Relaxed surfaces of ZnCd3S4 (I-42m)

Miller indices refer to the conventional cell with roughly a = 5.8 Å, c = 11.5 Å. A slab's termination, or an adsorbate's site, needn't be the most stable one. Unless it was free, the lattice is the bulk crystal's, which may come from another functional.

A (102) slab with H added as an adsorbate (12 Cd, 1 H, 16 S and 4 Zn atoms, net moment 0.3 μB), relaxed in RPBE with the first 16 atoms held:
33
Lattice="5.8815 0 0 0 16.6264 0 0 0 20.8394" pbc="T T F"
S 1.534 4.183 5.836
S 1.578 8.475 5.911
S 1.635 12.331 5.892
S 1.349 16.606 5.999
Cd 2.686 2.047 6.508
Cd 2.695 6.305 6.498
Cd 2.679 14.538 6.496
Zn 2.674 10.392 6.581
Cd 0.075 12.466 7.91
Cd 0.129 4.156 7.973
Cd 0.093 8.336 7.992
Zn 0.103 16.619 7.994
S 4.398 10.404 8.136
S 4.606 1.97 8.177
S 4.588 14.654 8.165
S 4.465 6.233 8.315
S 1.527 16.601 10.06
S 1.697 4.279 10.184
S 1.618 8.205 10.186
S 1.419 12.445 10.233
Cd 3.035 2.066 10.264
Zn 3.065 6.28 10.32
Cd 3.059 14.481 10.327
Cd 3.004 10.39 10.415
Zn 5.59 12.386 11.79
Cd 5.775 4.548 11.92
Cd 5.62 8.37 11.871
Cd 5.816 16.188 11.976
S 4.807 2.054 12.323
S 4.18 6.359 12.414
S 4.498 10.506 12.497
S 4.409 14.244 12.521
H 3.959 2.107 13.381

A (102) slab (12 Cd, 16 S and 4 Zn atoms), relaxed in RPBE with the first 16 atoms held:
32
Lattice="5.8815 0 0 0 16.6264 0 0 0 20.8394" pbc="T T F"
S 1.534 4.183 5.836
S 1.578 8.475 5.911
S 1.635 12.331 5.892
S 1.349 16.606 5.999
Cd 2.686 2.047 6.508
Cd 2.695 6.305 6.498
Cd 2.679 14.538 6.496
Zn 2.674 10.392 6.581
Cd 0.075 12.466 7.91
Cd 0.129 4.156 7.973
Cd 0.093 8.336 7.992
Zn 0.103 16.619 7.994
S 4.398 10.404 8.136
S 4.606 1.97 8.177
S 4.588 14.654 8.165
S 4.465 6.233 8.315
S 1.521 0.005 10.021
S 1.664 4.264 10.16
S 1.648 8.206 10.174
S 1.46 12.458 10.202
Zn 3.044 6.239 10.345
Cd 3.033 14.532 10.347
Cd 3.065 2.079 10.369
Cd 3.015 10.395 10.428
Cd 5.619 4.192 11.824
Cd 5.623 8.327 11.844
Zn 5.615 12.469 11.752
Cd 5.627 16.558 11.832
S 4.286 6.261 12.34
S 4.576 10.531 12.447
S 4.519 14.387 12.425
S 4.476 2.056 12.502
